Relaxed surfaces of NdRh2SiGe (P4/mmm)

Miller indices refer to the conventional cell with roughly a = 4.1 Å, c = 10.3 Å. A slab's termination, or an adsorbate's site, needn't be the most stable one. Unless it was free, the lattice is the bulk crystal's, which may come from another functional.

A (001) slab (2 Ge, 2 Nd, 4 Rh and 2 Si atoms), relaxed in r2SCAN with the first 5 atoms held:
10
Lattice="4.117 0 0 0 4.117 0 0 0 24.5562" pbc="T T F"
Nd 0 0 6.796
Ge 2.059 2.059 7.721
Rh 2.059 0 9.179
Rh 0 2.059 9.179
Si 0 0 10.383
Nd 2.059 2.059 11.602
Si 0 0 13
Rh 2.059 0 14.15
Rh 0 2.059 14.15
Ge 2.059 2.059 15.444

A (001) slab (2 Ge, 2 Nd, 4 Rh and 2 Si atoms), relaxed in r2SCAN with the first 5 atoms held:
10
Lattice="4.117 0 0 0 4.117 0 0 0 24.5562" pbc="T T F"
Ge 2.059 2.059 6.611
Rh 2.059 0 7.905
Rh 0 2.059 7.905
Si 0 0 9.082
Nd 2.059 2.059 10.377
Si 0 0 11.613
Rh 2.059 0 12.859
Rh 0 2.059 12.859
Ge 2.059 2.059 14.312
Nd 0 0 15.223

A (001) slab with CO added as an adsorbate (1 C, 8 Ge, 8 Nd, 1 O, 16 Rh and 8 Si atoms), relaxed in r2SCAN with the first 20 atoms held:
42
Lattice="8.2341 0 0 0 8.2341 0 0 0 24.5562" pbc="T T F"
Ge 2.059 2.059 6.611
Ge 6.176 2.059 6.611
Ge 2.059 6.176 6.611
Ge 6.176 6.176 6.611
Rh 2.059 0 7.905
Rh 6.176 0 7.905
Rh 0 2.059 7.905
Rh 4.117 2.059 7.905
Rh 2.059 4.117 7.905
Rh 6.176 4.117 7.905
Rh 0 6.176 7.905
Rh 4.117 6.176 7.905
Si 0 0 9.082
Si 4.117 0 9.082
Si 0 4.117 9.082
Si 4.117 4.117 9.082
Nd 2.059 2.059 10.377
Nd 6.176 2.059 10.377
Nd 2.059 6.176 10.377
Nd 6.176 6.176 10.377
Si 4.143 4.143 11.625
Si 8.203 4.126 11.634
Si 4.135 8.207 11.647
Si 8.217 8.228 11.643
Rh 4.178 2.066 12.808
Rh 2.058 4.189 12.797
Rh 8.204 2.071 12.866
Rh 6.172 4.122 12.883
Rh 0.009 6.169 12.882
Rh 4.105 6.166 12.905
Rh 2.061 8.187 12.858
Rh 6.178 8.231 12.898
Ge 2.101 2.078 14.014
Ge 6.168 2.068 14.348
Ge 2.039 6.189 14.404
Ge 6.18 6.156 14.355
Nd 0.004 0.098 15.349
Nd 4.081 0.063 15.269
Nd 0.093 3.95 15.429
Nd 3.957 3.977 15.397
C 2.154 2.458 16.124
O 1.015 1.949 16.61

A (001) slab with CO added as an adsorbate (1 C, 8 Ge, 8 Nd, 1 O, 16 Rh and 8 Si atoms), relaxed in r2SCAN with the first 20 atoms held:
42
Lattice="8.2341 0 0 0 8.2341 0 0 0 24.5562" pbc="T T F"
Ge 2.059 2.059 6.611
Ge 6.176 2.059 6.611
Ge 2.059 6.176 6.611
Ge 6.176 6.176 6.611
Rh 2.059 0 7.905
Rh 6.176 0 7.905
Rh 0 2.059 7.905
Rh 4.117 2.059 7.905
Rh 2.059 4.117 7.905
Rh 6.176 4.117 7.905
Rh 0 6.176 7.905
Rh 4.117 6.176 7.905
Si 0 0 9.082
Si 4.117 0 9.082
Si 0 4.117 9.082
Si 4.117 4.117 9.082
Nd 2.059 2.059 10.377
Nd 6.176 2.059 10.377
Nd 2.059 6.176 10.377
Nd 6.176 6.176 10.377
Si 8.204 4.125 11.639
Si 4.152 4.152 11.623
Si 4.125 8.204 11.639
Si 8.218 8.218 11.65
Rh 4.197 2.068 12.787
Rh 2.068 4.197 12.787
Rh 6.167 0.002 12.892
Rh 8.199 2.063 12.874
Rh 6.175 4.108 12.895
Rh 0.002 6.167 12.892
Rh 4.108 6.175 12.895
Rh 2.063 8.199 12.874
Ge 2.11 2.11 13.983
Ge 6.175 2.047 14.389
Ge 2.047 6.175 14.389
Ge 6.159 6.159 14.354
Nd 0.007 0.007 15.343
Nd 3.971 0.116 15.361
Nd 0.116 3.971 15.361
Nd 3.976 3.976 15.39
C 2.341 2.341 16.129
O 1.471 1.471 16.59
